Relaxed structures: In0.375Ga0.625As0.125Sb0.875/In0.5Al0.1875Ga0.3125As0.5Sb0.5 on GaSb(001)

Each layer is strained to the substrate's lattice, and an alloy is one quasirandom cell.

Bulk In0.5Al0.1875Ga0.3125As0.5Sb0.5, strained in its (001) plane (3 Al, 8 As, 5 Ga, 8 In and 8 Sb atoms), relaxed in r2SCAN+rVV10:
32
Lattice="8.6394 0 0 0 8.6394 0 0 0 12.1399" pbc="T T T"
Ga 4.347 4.34 0.625
In 8.597 4.467 0.686
Ga 4.261 8.602 0.707
Ga 0.08 8.511 0.784
As 2.2 8.489 2.108
Sb 2.278 4.44 2.222
Sb 6.461 8.61 2.226
Sb 6.348 4.345 2.332
In 2.187 2.01 3.624
Al 2.311 6.629 3.733
Ga 6.443 2.122 3.752
Al 6.327 6.522 3.866
Sb 0.036 6.513 5.145
Sb 8.576 2.123 5.264
As 4.281 6.634 5.263
Sb 4.375 2.04 5.358
In 4.26 4.461 6.78
In 0.083 4.357 6.895
Ga 4.333 8.517 6.882
In 8.6 8.589 6.995
As 2.293 8.601 8.292
As 2.211 4.356 8.409
As 6.323 8.483 8.397
Sb 6.453 4.439 8.511
In 2.307 2.124 9.808
In 6.337 2.01 9.909
In 2.207 6.522 9.921
Al 6.433 6.622 10.017
As 8.562 6.64 11.321
Sb 0.035 2.036 11.423
As 4.399 6.507 11.444
As 4.286 2.126 11.539

A superlattice of the two layers (5 Al, 14 As, 24 Ga, 19 In and 34 Sb atoms), relaxed in r2SCAN:
96
Lattice="8.6394 0 0 0 8.6394 0 0 0 37.1472" pbc="T T T"
Ga 4.415 4.402 0.828
In 8.546 4.347 0.917
In 4.424 8.554 0.917
In 8.511 8.618 0.956
Sb 2.28 4.331 2.406
As 6.351 4.356 2.411
Sb 2.16 0.009 2.535
As 6.454 8.628 2.583
Ga 6.416 2.207 3.84
Ga 6.436 6.45 3.844
Ga 2.207 2.207 3.984
Ga 2.19 6.451 3.962
Sb 8.605 2.269 5.384
Sb 8.61 6.39 5.355
Sb 4.343 2.167 5.528
Sb 4.338 6.479 5.468
Ga 4.329 4.355 7.025
Ga 8.625 4.356 6.997
Ga 4.331 8.608 7.03
In 8.63 8.627 7.017
Sb 2.153 4.397 8.537
Sb 6.484 4.406 8.533
Sb 2.261 8.564 8.661
Sb 6.38 8.558 8.652
In 6.447 2.204 10.215
Ga 2.197 6.434 10.234
Ga 6.449 6.438 10.198
In 2.205 2.207 10.271
Sb 8.616 6.467 11.7
Sb 4.356 6.356 11.821
Sb 8.615 2.153 11.905
Sb 4.361 2.29 12.019
In 4.412 8.593 13.499
In 8.546 8.57 13.541
Ga 4.432 4.373 13.604
In 8.533 4.37 13.551
As 6.402 4.342 15.136
Sb 2.236 4.351 15.101
Sb 2.179 8.616 15.15
As 6.459 8.62 15.141
Ga 6.457 2.136 16.494
Ga 6.447 6.501 16.485
Ga 2.173 2.174 16.606
Ga 2.194 6.47 16.653
Sb 8.601 6.53 18.028
Sb 4.333 2.143 18.113
Sb 8.621 2.091 18.07
Sb 4.365 6.486 18.128
Ga 4.367 4.313 19.617
In 8.593 4.338 19.72
Ga 0.055 8.597 19.657
Ga 4.277 8.634 19.67
As 2.177 8.536 21.033
Sb 2.295 4.409 21.213
Sb 6.475 8.634 21.185
Sb 6.34 4.329 21.345
In 2.19 1.999 22.637
Al 2.293 6.648 22.665
Ga 6.438 2.112 22.76
Al 6.338 6.538 22.828
Sb 0.039 6.521 24.117
As 4.273 6.646 24.21
Sb 8.573 2.124 24.265
Sb 4.377 2.033 24.365
In 4.263 4.475 25.758
In 0.082 4.37 25.881
Ga 4.33 8.507 25.867
In 8.597 8.583 25.984
As 2.291 8.598 27.274
As 2.212 4.36 27.395
As 6.321 8.477 27.387
Sb 6.453 4.443 27.509
In 2.302 2.118 28.794
In 6.336 2.002 28.909
In 2.208 6.528 28.906
Al 6.431 6.63 29.018
As 8.57 6.662 30.313
Sb 0.041 2.013 30.429
As 4.39 6.512 30.438
As 4.275 2.115 30.535
Ga 4.339 4.339 31.747
In 8.608 4.473 31.776
Ga 4.246 8.593 31.866
Ga 0.095 8.499 31.968
Sb 2.265 4.45 33.336
As 2.22 8.474 33.339
Sb 6.367 4.352 33.407
Sb 6.44 8.593 33.383
In 2.189 2.058 34.787
Ga 6.445 2.148 34.835
Al 2.335 6.562 34.949
Al 6.316 6.478 34.997
Sb 0 6.5 36.309
Sb 8.542 2.144 36.378
Sb 4.415 2.215 36.475
As 4.334 6.421 36.477
